Relaxed structures: amorphous SiO2/HfO2 with an oxide layer of 75% W and 25% Ta

Each slab has the added oxide between SiO2 below and HfO2 above. Learned potentials melted, quenched and relaxed it. DFT then relaxed only its middle, for up to 12 steps.

A slab (Hf24O119Si24Ta2W6), relaxed in r2SCAN:
175
Lattice="10.5 0 0 0 10.5 0 0 0 30" pbc="T T F"
O 7.251 0.693 5.041
O 4.544 0.043 5.125
O 0.292 7.362 5.072
O 1.915 9.595 5.197
O 9.718 9.804 5.157
O 3.735 7.748 5.266
O 5.562 2.706 5.515
O 0.119 4.393 5.49
Si 0.486 8.895 5.641
Si 3.477 9.357 5.647
Si 5.759 1.071 5.678
Si 8.717 0.44 5.773
O 9.642 1.796 5.771
O 4.323 5.068 5.771
Si 0.344 5.976 5.968
Si 3.5 6.407 6.228
Si 5.507 4.121 6.387
O 1.92 6.02 6.446
Si 10.071 3.192 6.484
O 6.832 5.11 6.519
O 9.479 6.137 6.898
O 8.721 3.647 7.249
O 8.28 10.356 7.245
O 5.866 0.78 7.274
O 0.529 8.757 7.276
O 3.595 9.379 7.276
Si 8.234 5.179 7.386
O 0.654 3.058 7.7
O 4.152 6.838 7.655
O 6.113 8.684 7.661
O 5.189 3.599 7.895
Si 6.819 10.139 7.928
Si 4.563 8.34 8.079
O 0.574 0.648 8.272
Si 0.458 9.596 8.648
O 7.827 5.616 8.904
Si 0.7 2.086 8.958
Si 5.264 3.149 9.421
O 9.7 9.019 9.493
O 7.012 10.332 9.518
O 2.05 2.373 9.733
O 4.329 8.488 9.66
O 1.699 9.35 9.68
O 4.586 1.692 9.795
O 9.954 2.3 9.939
O 6.737 3.292 10.062
O 6.872 7.772 10.134
O 4.145 3.953 10.347
Si 7.708 6.42 10.285
Si 3.385 2.507 10.593
Si 7.005 9.301 10.76
O 9.141 6.817 10.891
Si 9.579 8.383 11.002
Si 4.442 8.539 11.272
Si 1.637 9.447 11.304
Si 9.703 2.663 11.48
Si 7.211 3.839 11.506
O 8.815 4.027 11.499
O 6.799 5.51 11.451
O 8.36 9.252 11.63
O 5.683 9.529 11.65
O 1.169 0.416 11.769
O 0.466 8.438 11.795
O 4.735 7.084 11.901
O 3.081 9.107 11.895
O 8.713 1.552 12.12
O 3.09 2.116 12.112
O 0.554 2.845 12.329
Si 1.631 1.681 12.694
O 6.654 3.016 12.761
Si 5.77 6.277 12.812
O 5.125 5.011 13.502
O 6.795 7.055 13.713
W 7.898 1.644 13.854
O 1.62 1.29 14.232
O 7.995 10.46 14.198
O 3.92 2.876 14.553
O 9.203 2.416 14.721
W 5.426 3.616 14.776
O 7.63 4.697 14.914
O 3.189 6.595 14.877
O 6.473 2.038 14.974
O 2.236 8.991 14.971
O 8.81 8.112 15.051
W 2.437 0.134 15.514
Ta 7.744 6.517 15.475
O 4.213 0.318 15.737
O 0.777 4.243 15.896
O 9.806 0.19 16.232
Hf 9.354 3.913 16.246
W 8.573 9.507 16.253
O 5.316 4.115 16.446
W 2.84 7.21 16.442
O 6.959 10.221 16.547
O 9.177 5.911 16.593
O 6.638 7.055 16.826
O 1.087 7.522 16.962
O 4.089 8.397 17.028
O 1.757 0.106 17.066
O 7.687 3.294 17.293
O 3.059 5.704 17.436
Hf 5.139 10.226 17.513
O 2.904 2.537 17.552
Hf 1.73 4.087 17.591
O 8.795 8.531 17.769
O 10.281 3.07 17.901
O 5.402 1.686 18.228
Ta 6.252 3.412 18.435
Hf 10.287 7.193 18.503
O 5.876 5.336 18.825
O 0.833 5.526 18.949
Hf 6.77 7.262 18.921
O 6.156 9.227 18.93
O 3.864 10.33 19.094
O 8.513 6.198 19.237
O 8.637 0.632 19.294
Hf 3.343 1.854 19.38
O 1.368 0.8 19.494
Hf 10.306 1.974 19.535
O 1.793 3.238 19.758
O 0.416 8.485 19.796
O 7.406 3.324 19.918
O 4.561 3.449 19.938
O 5.178 7.373 20.225
O 8.087 8.52 20.467
Hf 4.861 5.31 20.69
Hf 4.68 9.363 20.698
Hf 1.205 4.816 20.833
Hf 8.452 4.836 20.802
Hf 1.516 9.784 20.826
W 8.259 10.214 20.8
O 10 3.421 20.871
O 2.992 8.543 21.061
O 6.608 0.334 21.244
O 10.004 0.406 21.329
O 3.207 0.702 21.319
O 2.99 5.694 21.264
O 6.721 5.729 21.376
O 10.107 5.955 21.363
O 1.352 4.665 22.95
O 4.852 4.663 22.948
O 1.353 9.916 22.947
O 4.85 9.912 22.949
O 8.349 9.915 22.946
O 8.349 4.666 22.951
O 1.352 1.942 23.143
O 4.851 1.939 23.143
O 8.35 1.942 23.142
O 1.35 7.191 23.141
O 4.851 7.188 23.143
O 8.35 7.19 23.142
Hf 3.1 0.825 23.434
Hf 6.6 0.825 23.433
Hf 10.101 0.828 23.43
Hf 3.099 6.074 23.431
Hf 6.6 6.074 23.434
Hf 10.1 6.076 23.434
Hf 1.352 3.411 24.534
Hf 4.852 3.41 24.532
Hf 8.351 3.41 24.533
Hf 1.352 8.661 24.53
Hf 4.851 8.658 24.532
Hf 8.351 8.661 24.529
O 3.102 4.702 24.904
O 6.598 4.701 24.906
O 10.101 4.704 24.906
O 3.1 9.951 24.906
O 6.601 9.952 24.905
O 10.1 9.954 24.899
O 3.101 2.261 24.96
O 6.601 2.261 24.959
O 10.101 2.263 24.958
O 3.1 7.51 24.956
O 6.601 7.511 24.959
O 10.101 7.514 24.957

A slab (Hf24O119Si24Ta2W6), relaxed in r2SCAN:
175
Lattice="10.5 0 0 0 10.5 0 0 0 31" pbc="T T F"
O 6.674 5.241 5.467
O 9.338 4.465 5.607
O 5.724 2.921 5.711
O 8.583 6.984 5.696
O 5.652 0.36 5.84
O 3.814 4.537 5.922
O 0.122 8.522 5.938
O 7.84 9.416 5.934
O 0.932 2.723 5.983
Si 8.158 5.497 6.096
O 5.369 8.294 6.087
O 1.144 0.239 6.181
Si 5.435 4.437 6.165
O 3.397 1.702 6.274
O 3.029 6.829 6.303
Si 9.041 8.372 6.352
Si 5.002 1.686 6.457
Si 6.322 9.556 6.5
Si 0.051 3.935 6.561
Si 1.845 1.586 6.684
O 1.177 5.092 6.783
O 2.973 9.179 6.828
Si 1.333 9.261 6.785
Si 2.759 5.348 6.884
Si 4.019 7.942 6.918
O 5.596 4.886 7.728
O 8.157 5.403 7.724
O 5.412 1.902 8.002
O 9.838 3.473 7.956
O 8.956 8.503 7.974
O 6.14 9.698 8.118
O 1.737 1.59 8.303
O 0.969 8.95 8.342
O 4.577 7.365 8.355
O 3.217 5.222 8.467
Si 8.679 4.283 8.774
Si 4.744 5.787 8.78
O 9.903 0.354 9.036
Si 9.995 9.21 8.987
O 7.448 3.324 9.232
Si 6.163 2.337 9.36
Si 0.746 1.171 9.504
Si 6.012 10.018 9.692
O 6.746 0.949 9.985
O 9.378 5.044 10.016
O 4.946 2.97 10.238
O 5.512 5.701 10.199
O 0.464 2.515 10.347
O 9.728 8.545 10.403
O 4.538 10.222 10.414
O 1.473 0.134 10.537
O 6.705 8.791 10.489
Si 9.334 5.182 11.631
Si 4.264 3.083 11.717
O 2.628 3.355 11.742
Si 6.125 5.477 11.717
Si 1.019 2.919 11.822
O 7.698 5.002 11.907
Si 4.391 0.015 12.03
Si 9.659 8.284 11.985
Si 6.628 8.489 12.085
O 9.832 6.659 12.153
Si 1.386 10.489 12.15
O 10.425 4.087 12.254
O 4.551 1.61 12.383
O 5.109 4.351 12.372
O 6.078 6.978 12.38
O 8.178 8.639 12.6
O 0.329 9.296 12.584
O 2.912 10.087 12.599
O 0.977 1.499 12.689
O 5.577 9.591 12.719
O 9.023 10.385 14.798
O 1.071 5.551 14.853
O 3.251 3.911 15.036
O 2.426 8.025 15.053
O 10.313 7.957 15.123
O 7.108 4.611 15.27
O 3.981 0.586 15.926
O 9.882 2.366 15.879
W 1.201 6.878 15.888
W 9.773 9.494 16.016
O 4.758 8.558 16.199
O 1.056 10.036 16.183
Ta 3.04 9.425 16.313
O 7.156 1.55 16.419
W 3.567 4.312 16.639
O 4.949 5.66 16.686
W 6.614 4.733 16.886
O 8.397 8.475 16.895
O 5.274 3.251 17.003
W 8.789 1.955 17.098
O 2.407 5.661 17.142
Hf 5.239 1.151 17.325
O 10.48 6.644 17.319
O 7.326 6.381 17.4
Hf 6.21 8.202 17.438
O 2.289 8.025 17.516
O 9.232 0.185 17.598
O 8.08 3.695 17.576
O 2.783 3.016 17.723
O 6.365 10.11 17.954
O 3.56 10.166 18.187
Hf 8.995 7.082 18.51
O 1.253 0.705 18.954
O 9.542 2.234 18.964
O 4.926 7.734 18.965
O 6.394 4.632 19.1
Hf 3.025 6.95 19.057
O 7.105 1.629 19.336
O 4.372 1.711 19.274
O 3.777 5.016 19.349
O 7.394 8.266 19.348
O 9.892 8.745 19.313
O 9.124 5.271 19.458
Hf 8.107 10.178 19.454
Ta 2.99 3.261 19.66
Hf 8.006 3.499 19.741
W 2.717 0.077 19.825
O 1.243 3.836 19.998
O 2.477 8.717 20.02
O 1.349 6.582 20.218
Hf 0.211 1.598 20.667
O 2.308 1.817 20.762
Hf 5.448 5.096 20.823
Hf 5.694 1.514 20.892
Hf 0.016 5.206 20.883
Hf 5.787 8.202 20.854
Hf 0.544 8.442 20.891
O 6.605 10.165 20.903
O 9.259 0.181 21.073
O 6.734 6.582 21.204
O 4.148 6.848 21.241
O 4.086 10.487 21.234
O 6.683 3.327 21.266
O 9.486 3.345 21.304
O 4.154 3.402 21.279
O 1.275 10.304 21.252
O 9.621 6.974 21.395
O 0.081 1.608 22.966
O 5.33 1.599 22.961
O 0.075 5.117 22.962
O 5.324 5.103 22.956
O 0.083 8.622 22.973
O 5.332 8.598 22.964
O 2.795 5.106 23.149
O 2.8 1.606 23.158
O 8.051 1.607 23.162
O 8.047 5.112 23.156
O 2.801 8.608 23.161
O 8.053 8.611 23.168
Hf 3.911 3.357 23.438
Hf 9.161 3.361 23.442
Hf 3.915 6.855 23.439
Hf 3.916 10.356 23.445
Hf 9.165 6.861 23.452
Hf 9.169 10.361 23.456
Hf 6.577 1.604 24.549
Hf 1.327 5.109 24.546
Hf 6.573 5.105 24.544
Hf 1.327 1.61 24.55
Hf 1.333 8.611 24.556
Hf 6.578 8.603 24.552
O 0.027 3.368 24.916
O 5.276 3.356 24.915
O 5.28 6.848 24.918
O 0.034 6.865 24.926
O 0.033 10.369 24.937
O 5.281 10.352 24.922
O 2.471 3.36 24.968
O 7.718 3.357 24.968
O 2.477 6.855 24.967
O 7.723 6.854 24.977
O 2.476 10.361 24.973
O 7.723 10.357 24.979

A slab (Hf24O119Si24Ta2W6), relaxed in r2SCAN:
175
Lattice="10.5 0 0 0 10.5 0 0 0 31" pbc="T T F"
O 9.456 5.36 5.441
O 4.896 7.964 5.437
O 6.75 5.894 5.463
O 4.37 0.25 5.737
O 0.571 7.324 5.737
O 1.628 4.806 5.823
O 2.514 9.02 5.839
O 4.18 5.397 5.895
Si 5.356 6.507 6.056
O 6.089 2.103 6.204
O 3.513 2.834 6.182
Si 0.357 5.767 6.176
Si 4.083 9.208 6.161
O 0.042 10.028 6.191
Si 8.049 5.33 6.268
Si 1.043 8.726 6.398
Si 3.06 4.377 6.496
Si 4.574 1.642 6.555
O 7.927 3.803 6.776
O 8.487 1.21 6.973
Si 7.349 2.369 7.185
Si 9.803 0.37 7.395
O 8.207 6.273 7.588
O 5.62 6.753 7.639
O 4.476 9.098 7.742
O 0.142 5.611 7.797
O 1.114 8.47 7.99
O 0.369 1.413 8.1
O 2.906 4.525 8.119
O 4.504 1.344 8.16
O 9.441 9.755 8.524
Si 4.758 7.742 8.576
O 6.78 2.412 8.721
Si 9.351 6.058 8.702
O 3.315 7.041 8.742
Si 0.017 8.71 9.148
O 9.183 2.941 9.297
Si 3.095 5.557 9.346
Si 5.52 1.573 9.384
O 9.615 7.454 9.439
Si 10.494 2.029 9.605
O 5.498 8.089 9.944
O 9.114 5.241 10.057
O 5.865 0.194 10.18
O 4.389 5.131 10.225
O 1.826 5.718 10.319
O 1.185 2.809 10.448
Si 8.414 3.859 10.43
O 4.88 2.563 10.462
O 6.864 4.271 10.504
O 0.797 9.13 10.478
O 9.891 1.039 10.792
Si 5.337 4.038 10.943
Si 5.593 9.306 10.996
O 8.787 3.174 11.854
Si 1.594 6.064 11.887
Si 0.307 8.661 11.947
O 6.846 8.921 11.956
O 4.291 9.305 11.958
Si 1.492 3.093 12.06
O 0.337 7.056 12.096
Si 9.545 1.78 12.216
O 9.361 9.18 12.297
O 2.99 2.756 12.488
O 5.211 4.09 12.544
O 1.226 4.627 12.518
O 2.854 6.914 12.508
O 0.476 2.131 12.919
O 1.445 9.355 12.908
O 8.682 0.933 13.27
Ta 3.09 8.651 13.341
W 7.845 9.716 13.322
Si 4.147 3.321 13.501
O 6.312 0.031 13.966
O 4.753 2.033 14.217
O 3.638 4.399 14.584
O 3.803 10.053 14.57
O 8.171 8.721 14.655
Si 5.048 0.595 14.847
O 2.608 7.913 15.033
O 6.956 3.321 15.338
O 9.757 3.262 15.289
O 2.156 2.59 15.601
O 1.123 10.232 15.716
Hf 0.478 1.686 15.907
O 8.809 1.154 16.136
W 8.291 3.042 16.335
W 2.813 4.238 16.314
O 1.47 5.267 16.282
O 5.402 0.595 16.391
W 2.356 9.129 16.503
O 4.234 5.283 17.022
O 4.101 8.169 17.142
O 8.59 4.743 17.184
O 6.424 6.64 17.492
O 9.119 7.675 17.606
O 1.361 8.191 17.597
O 3.102 10.384 17.554
O 0.238 2.184 17.767
O 7.106 9.564 17.798
Hf 8.505 0.322 17.963
O 2.75 3.413 17.978
W 8.072 6.313 17.96
Hf 5.171 9.882 18.012
O 7.622 2.353 18.073
O 10.213 9.909 18.289
Ta 4.357 6.635 18.361
O 2.77 6.436 19.236
W 0.041 8.331 19.225
Hf 1.415 2.846 19.326
O 0.196 6.542 19.293
O 5.168 8.201 19.375
O 5.488 0.603 19.588
O 8.015 6.095 19.701
O 8.391 0.725 19.954
O 5.17 5.757 20.031
O 1.713 1.099 20.066
Hf 7.059 2.273 20.132
O 0.32 4.209 20.27
O 9.166 8.575 20.404
O 1.341 8.686 20.413
O 2.773 4.076 20.785
Hf 1.496 5.726 20.81
O 5.358 2.88 20.93
O 8.136 3.607 21.007
Hf 5.18 7.645 21.296
O 3.798 9.185 21.448
Hf 5.069 0.264 21.541
Hf 4.527 4.545 21.489
Hf 1.804 10.367 21.541
Hf 8.572 5.394 21.554
O 6.543 9.105 21.623
Hf 8.45 10.086 21.6
O 10.338 0.351 22.003
O 6.97 1.106 22.005
O 10.355 6.265 22.017
O 3.485 6.385 22.008
O 3.345 1.126 22.114
O 6.799 6.295 22.075
O 1.598 5.039 23.685
O 5.105 5.04 23.687
O 8.599 5.036 23.689
O 1.598 10.289 23.685
O 5.108 10.289 23.686
O 8.599 10.287 23.689
O 1.598 2.312 23.878
O 5.1 2.314 23.88
O 8.597 2.312 23.885
O 1.6 7.564 23.877
O 5.102 7.564 23.881
O 8.601 7.563 23.883
Hf 3.35 1.2 24.169
Hf 6.849 1.197 24.174
Hf 10.348 1.197 24.172
Hf 3.351 6.45 24.169
Hf 6.851 6.447 24.173
Hf 10.349 6.448 24.171
Hf 1.599 3.784 25.267
Hf 5.1 3.783 25.269
Hf 8.599 3.783 25.272
Hf 1.602 9.034 25.267
Hf 5.104 9.034 25.27
Hf 8.602 9.033 25.272
O 3.349 5.076 25.639
O 6.849 5.074 25.646
O 10.348 5.076 25.643
O 3.351 10.326 25.637
O 6.85 10.324 25.648
O 10.35 10.325 25.644
O 3.348 2.636 25.693
O 6.847 2.633 25.699
O 10.35 2.635 25.696
O 3.351 7.886 25.694
O 6.851 7.882 25.698
O 10.353 7.885 25.695

A slab (Hf24O119Si24Ta2W6), relaxed in r2SCAN:
175
Lattice="10.5 0 0 0 10.5 0 0 0 30" pbc="T T F"
O 3.771 7.743 5.013
O 9.585 5.311 5.117
O 9.465 2.635 5.24
O 9.933 0.17 5.291
O 1.26 6.575 5.29
O 5.697 9.625 5.294
O 1.648 9.165 5.391
O 7.476 1.032 5.654
Si 2.315 7.725 5.71
O 9.752 8.157 5.67
O 6.062 6.858 5.784
Si 5.131 8.196 5.8
Si 10.224 6.617 5.855
Si 9.016 1.282 6.008
O 4.958 1.707 5.99
Si 9.757 3.975 6.045
Si 0.182 9.459 6.007
Si 6.038 0.501 6.117
O 5.662 4.224 6.359
O 0.708 3.971 6.762
Si 4.71 3.021 6.928
O 3.136 3.356 6.957
Si 5.891 5.716 6.958
O 8.655 4.036 7.234
O 2.402 7.455 7.32
O 9.818 6.382 7.426
O 4.741 8.423 7.371
O 9.345 1.273 7.628
O 0.458 9.829 7.583
O 6.136 0.165 7.676
Si 1.774 3.389 7.827
O 4.539 5.926 7.85
O 7.151 5.95 7.947
Si 8.667 5.42 8.067
Si 3.788 7.325 8.127
O 1.317 1.88 8.258
Si 0.189 0.711 8.417
O 5.104 2.772 8.473
Si 6.707 10.355 9.146
O 1.853 4.147 9.242
O 8.2 9.906 9.483
O 8.999 5.123 9.584
O 3.508 7.658 9.669
O 6.866 1.372 9.875
Si 5.67 2.553 9.943
O 10.384 0.725 10.005
O 5.839 9.415 10.159
O 3.013 10.161 10.554
O 4.491 1.782 10.677
O 6.144 3.864 10.688
Si 1.606 3.628 10.778
Ta 8.744 0.745 10.95
O 1.935 2.064 11.044
Si 3.205 8.599 10.95
Si 9.533 5.055 11.095
O 0.063 3.786 11.221
O 0.126 6.265 11.224
Si 3.181 1.097 11.275
O 2.697 4.479 11.596
O 1.788 8.247 11.625
O 8.419 2.259 11.788
Si 5.926 9.062 11.769
O 4.471 8.376 11.988
O 8.275 5.147 12.085
Si 0.884 7.126 12.34
O 7.261 8.213 12.299
O 9.023 10.084 12.433
Hf 6.465 4.291 12.59
O 6.034 10.466 12.587
O 3.555 0.917 12.848
Si 3.093 5.074 13.04
O 4.71 5.271 13.039
Si 8.697 8.63 13.037
O 10.078 7.79 13.105
O 5.759 2.531 13.173
O 1.972 6.304 13.26
Si 5.093 1.09 13.352
O 2.613 4.025 14.219
O 7.626 4.204 14.449
O 8.37 8.706 14.688
O 5.09 0.737 14.932
O 10.487 3.446 15.032
W 8.719 3.322 15.506
O 6.666 6.673 15.533
O 3.885 8.125 15.459
O 7.996 1.629 15.569
W 1.583 4.429 15.778
O 0.666 5.848 16.107
W 7.559 7.997 16.166
O 3.321 5.436 16.277
O 0.426 9.9 16.336
Hf 6.34 0.857 16.351
W 3.737 7.094 16.799
O 6.63 9.423 16.777
O 8.527 3.993 17.065
O 1.706 3.464 17.207
O 8.667 7.484 17.496
O 5.538 1.889 17.744
O 5.299 7.245 17.738
O 2.331 7.662 17.802
W 0.419 0.102 17.873
O 9.522 1.217 17.895
O 2.006 1.01 18.104
O 0.207 9.248 19.181
O 7.414 0.776 19.499
O 3.541 3.177 19.471
O 7.246 6.016 19.525
O 7.333 3.281 19.623
O 10.451 3.742 19.558
O 3.727 5.961 19.553
Hf 8.826 7.245 19.604
O 7.195 8.536 19.588
O 3.893 0.774 19.659
Hf 5.753 1.923 19.692
O 0.223 6.419 19.675
O 3.838 8.492 19.724
Hf 9.027 2.099 19.836
Hf 2.122 7.182 19.793
Hf 5.52 7.184 19.802
W 2.373 1.788 19.898
O 0.491 1.274 19.992
Hf 3.75 4.55 21.021
Ta 0.111 4.806 21.015
Hf 7.364 9.879 21.044
Hf 7.209 4.646 21.068
Hf 3.977 9.803 21.147
Hf 0.295 9.985 21.161
O 2.229 0.47 21.328
O 5.656 0.477 21.275
O 9.062 0.578 21.321
O 1.93 5.576 21.261
O 5.467 5.719 21.299
O 8.972 5.802 21.29
O 2.061 3.015 21.415
O 5.454 3.201 21.423
O 1.882 8.447 21.449
O 9.154 8.509 21.356
O 9.073 3.296 21.568
O 5.588 8.433 21.563
O 0.278 4.322 23.165
O 3.784 4.321 23.159
O 7.282 4.323 23.162
O 0.283 9.573 23.175
O 3.785 9.574 23.175
O 7.287 9.576 23.177
O 0.283 1.795 23.363
O 3.783 1.794 23.362
O 7.283 1.795 23.37
O 0.285 7.047 23.363
O 3.784 7.048 23.358
O 7.284 7.05 23.364
Hf 2.033 2.912 23.645
Hf 5.533 2.91 23.647
Hf 9.032 2.913 23.651
Hf 2.035 8.164 23.656
Hf 5.534 8.165 23.655
Hf 9.034 8.165 23.657
Hf 0.283 5.576 24.749
Hf 3.783 5.574 24.744
Hf 7.282 5.574 24.747
Hf 0.283 0.329 24.758
Hf 3.783 0.329 24.759
Hf 7.283 0.327 24.762
O 2.034 4.283 25.115
O 5.532 4.28 25.116
O 9.029 4.282 25.122
O 2.033 9.535 25.129
O 5.535 9.533 25.131
O 9.036 9.535 25.133
O 2.033 1.478 25.18
O 5.53 1.476 25.183
O 9.034 1.478 25.184
O 2.035 6.723 25.177
O 5.531 6.722 25.177
O 9.033 6.723 25.177

A slab (Hf24O119Si24Ta2W6), relaxed in r2SCAN:
175
Lattice="10.5 0 0 0 10.5 0 0 0 31" pbc="T T F"
O 0.125 0.099 5.471
O 0.422 7.996 5.529
O 2.744 9.601 5.678
O 8.546 9.056 5.775
O 8.246 1.367 5.895
Si 1.164 9.407 5.937
O 8.871 6.288 6.038
O 7.656 3.997 6.08
Si 9.131 0.048 6.178
Si 9.46 7.758 6.258
O 4.395 0.877 6.628
O 6.388 6.367 6.615
O 4.925 8.612 6.693
Si 7.702 5.45 6.814
Si 7.792 2.586 6.885
Si 3.871 9.848 6.863
O 3.899 6.18 7.335
O 3.931 3.467 7.439
Si 5.206 7.167 7.376
O 6.352 2.299 7.539
O 1.158 9.436 7.548
Si 4.771 2.083 7.671
O 9.299 10.493 7.807
O 9.624 7.905 7.894
O 8.867 2.793 8.096
Si 3.706 4.853 8.271
O 7.91 5.144 8.42
Si 10.282 9.322 8.355
O 3.472 9.816 8.451
O 5.641 7.363 8.941
O 1.747 1.284 9.04
O 2.251 5.004 8.97
O 4.45 1.598 9.184
Si 8.786 3.986 9.207
Si 3.213 0.582 9.398
O 10.289 4.446 9.493
O 4.773 4.996 9.51
O 10.379 9.336 9.959
Si 1.252 4.534 10.146
Si 5.248 6.415 10.177
O 8.03 3.549 10.55
Si 1.55 1.561 10.659
O 1.686 3.138 10.868
O 2.864 0.586 11.006
O 4.053 7.146 11.022
O 6.482 6.216 11.208
O 0.236 1.004 11.378
O 1.156 5.523 11.425
Si 10.2 9.966 11.431
O 8.676 10.056 11.954
Si 8.17 3.565 12.163
O 9.482 4.426 12.532
O 0.603 9.111 12.453
Si 4.046 7.309 12.641
O 8.257 2.057 12.681
Si 0.384 5.164 12.82
Si 6.363 5.761 12.774
O 6.863 4.23 12.851
Si 7.945 0.532 13.031
O 6.362 0.218 13.083
O 4.894 8.596 13.113
O 4.81 5.982 13.203
O 2.564 7.485 13.199
O 0.11 6.659 13.445
Si 1.074 7.987 13.483
O 7.296 6.69 13.698
O 1.251 4.261 13.826
Si 5.431 9.792 14.031
O 8.493 0.25 14.53
O 4.184 0.15 14.622
O 0.893 8.425 15.041
Si 7.782 6.852 15.23
O 2.622 2.095 15.314
O 6.304 9.248 15.313
O 8.682 8.223 15.402
O 9.035 5.83 15.512
Ta 1.948 3.809 15.584
O 3.631 4.691 15.556
W 10.445 7.024 15.973
O 1.221 5.803 16.083
W 7.949 10.05 16.201
W 3.504 0.587 16.34
O 6.62 6.741 16.31
O 0.081 3.508 16.461
O 6.96 0.888 16.744
O 9.649 10.4 16.937
O 4.177 9.51 17.019
O 1.865 0.508 17.09
O 4.495 1.611 17.34
O 4.172 6.648 17.282
W 4.086 4.822 17.44
Hf 5.602 8.024 17.43
O 2.502 3.807 17.527
O 5.628 3.95 17.469
O 10.18 7.49 17.576
O 7.512 9.038 17.729
O 8.255 2.458 17.867
W 9.642 3.5 18.022
O 8.734 5.056 18.107
W 0.381 0.091 18.347
O 1.376 9.114 18.517
O 0.321 1.967 18.584
Hf 6.257 2.129 18.596
O 3.867 5.022 19.257
O 6.115 7.744 19.379
O 9.472 10.214 19.582
O 6.58 0.398 19.68
O 4.666 2.594 19.817
O 6.966 3.563 19.912
O 9.764 3.914 19.917
Hf 7.707 9.046 19.971
O 3.784 0.116 20.1
O 1.348 0.382 20.083
O 1.228 7.036 20.054
O 8.762 7.245 20.122
Hf 8.087 5.284 20.183
O 3.659 7.336 20.151
O 1.915 3.828 20.315
Hf 2.731 1.931 20.41
Hf 2.49 9.005 20.389
Ta 2.516 5.681 20.581
O 6.384 5.609 21.319
Hf 5.229 7.323 21.431
Hf 5.33 0.302 21.5
Hf 5.529 3.533 21.481
Hf 10.316 7.287 21.534
Hf 10.337 0.325 21.592
O 6.418 9.019 21.563
Hf 0.228 3.629 21.682
O 1.058 8.98 21.754
O 1.287 1.921 21.898
O 9.115 5.401 21.938
O 9.047 9.105 21.912
O 6.413 1.916 21.982
O 3.876 2.039 22.032
O 9.283 2 21.971
O 1.137 5.536 21.984
O 3.854 5.522 21.958
O 3.879 8.989 22.019
O 5.014 0.247 23.644
O 5.014 3.754 23.649
O 5.013 7.246 23.646
O 10.266 0.248 23.655
O 10.265 3.75 23.657
O 10.266 7.245 23.656
O 2.487 0.246 23.842
O 7.738 0.248 23.846
O 7.739 3.748 23.846
O 2.484 3.75 23.836
O 2.484 7.244 23.842
O 7.738 7.248 23.848
Hf 3.603 1.999 24.124
Hf 8.856 1.998 24.136
Hf 3.604 5.498 24.128
Hf 8.856 5.5 24.14
Hf 3.602 8.996 24.126
Hf 8.854 8.998 24.138
Hf 1.021 0.246 25.237
Hf 6.264 0.246 25.23
Hf 1.022 3.747 25.237
Hf 6.268 3.748 25.233
Hf 1.019 7.245 25.24
Hf 6.263 7.247 25.234
O 4.971 1.999 25.598
O 10.226 1.998 25.61
O 4.97 5.506 25.607
O 10.223 5.503 25.616
O 4.971 8.999 25.599
O 10.227 8.999 25.609
O 2.168 2 25.653
O 7.412 1.998 25.657
O 2.168 5.493 25.66
O 7.412 5.496 25.661
O 2.169 8.994 25.659
O 7.413 8.998 25.662
